Relaxed structures from a DFT study of HfCl4 adsorbed on a free monolayer of WSe2

They can include metastable forms and reference structures, such as a clean host or a free molecule. Learned potentials proposed many of the starting structures, and made any amorphous part.

A slab (Cl4HfSe32W16), relaxed in r2SCAN+rVV10 with the first atom held:
53
Lattice="13.1999 0 0 -6.5999 11.4314 0 0 0 24" pbc="T T F"
Se 1.65 0.953 5
Se 4.953 0.952 4.996
Se 8.253 0.952 4.996
Se 11.556 0.953 5
Se 0.003 3.81 5.011
Se 3.3 3.811 5
Se 6.603 3.81 4.997
Se 9.905 3.812 5
Se -1.648 6.664 5
Se 1.653 6.664 5
Se 4.953 6.668 4.999
Se 8.252 6.668 4.999
Se -3.298 9.525 4.997
Se 0.003 9.525 4.996
Se 3.304 9.525 4.997
Se 6.603 9.525 4.999
W 0.003 1.901 6.671
W 3.304 1.904 6.661
W 6.603 1.905 6.661
W 9.902 1.904 6.661
W -1.65 4.764 6.671
W 1.656 4.764 6.671
W 4.954 4.762 6.662
W 8.252 4.762 6.662
W -3.297 7.62 6.662
W 0.003 7.621 6.661
W 3.303 7.62 6.662
W 6.603 7.62 6.664
W -4.947 10.477 6.662
W -1.647 10.478 6.661
W 1.653 10.478 6.661
W 4.953 10.477 6.662
Se 1.659 0.949 8.329
Se 11.547 0.949 8.328
Se 4.954 0.951 8.325
Se 8.252 0.951 8.325
Se 0.003 3.81 8.336
Se 3.309 3.806 8.328
Se 6.603 3.809 8.327
Se 9.897 3.806 8.329
Se -1.647 6.674 8.328
Se 1.653 6.674 8.329
Se 4.952 6.667 8.329
Se 8.253 6.667 8.329
Se -3.297 9.526 8.327
Se 0.003 9.526 8.325
Se 3.302 9.526 8.327
Se 6.603 9.526 8.329
Cl -0.005 1.603 11.584
Cl -1.9 4.914 11.584
Cl 1.914 4.9 11.583
Hf 0.003 3.806 12.264
Cl 0.004 3.806 14.561

A slab (Cl4HfSe32W16), relaxed in r2SCAN+rVV10 with the first atom held:
53
Lattice="13.1999 0 0 -6.5999 11.4314 0 0 0 24" pbc="T T F"
Se 1.65 0.953 5
Se 4.95 0.953 5.001
Se 8.25 0.951 5.002
Se 11.55 0.952 5.002
Se 0.001 3.809 5.001
Se 3.3 3.809 5.002
Se 6.599 3.809 5.001
Se 9.9 3.808 4.999
Se -1.649 6.667 4.998
Se 1.652 6.667 5.001
Se 4.949 6.666 5.001
Se 8.25 6.667 4.998
Se -3.3 9.525 4.998
Se 0.001 9.525 4.999
Se 3.3 9.525 5.002
Se 6.6 9.525 4.999
W 0.001 1.904 6.665
W 3.3 1.904 6.666
W 6.6 1.904 6.666
W 9.9 1.905 6.666
W -1.649 4.762 6.663
W 1.65 4.762 6.666
W 4.95 4.762 6.666
W 8.25 4.762 6.663
W -3.3 7.62 6.663
W 0 7.619 6.663
W 3.3 7.619 6.666
W 6.6 7.619 6.663
W -4.949 10.478 6.663
W -1.65 10.478 6.663
W 1.65 10.477 6.666
W 4.951 10.477 6.666
Se 1.65 0.95 8.33
Se 4.95 0.95 8.33
Se 8.25 0.951 8.33
Se 11.55 0.952 8.33
Se -0.001 3.81 8.331
Se 3.3 3.809 8.331
Se 6.602 3.81 8.331
Se 9.9 3.813 8.327
Se -1.65 6.667 8.328
Se 1.65 6.668 8.331
Se 4.951 6.668 8.331
Se 8.251 6.667 8.328
Se -3.3 9.525 8.328
Se -0.003 9.524 8.327
Se 3.301 9.525 8.33
Se 6.603 9.523 8.327
Cl 9.88 2.178 11.662
Cl 1.436 10.312 11.666
Cl 5.215 10.364 11.67
Hf 3.31 11.43 12.403
Cl 9.906 0.004 14.702
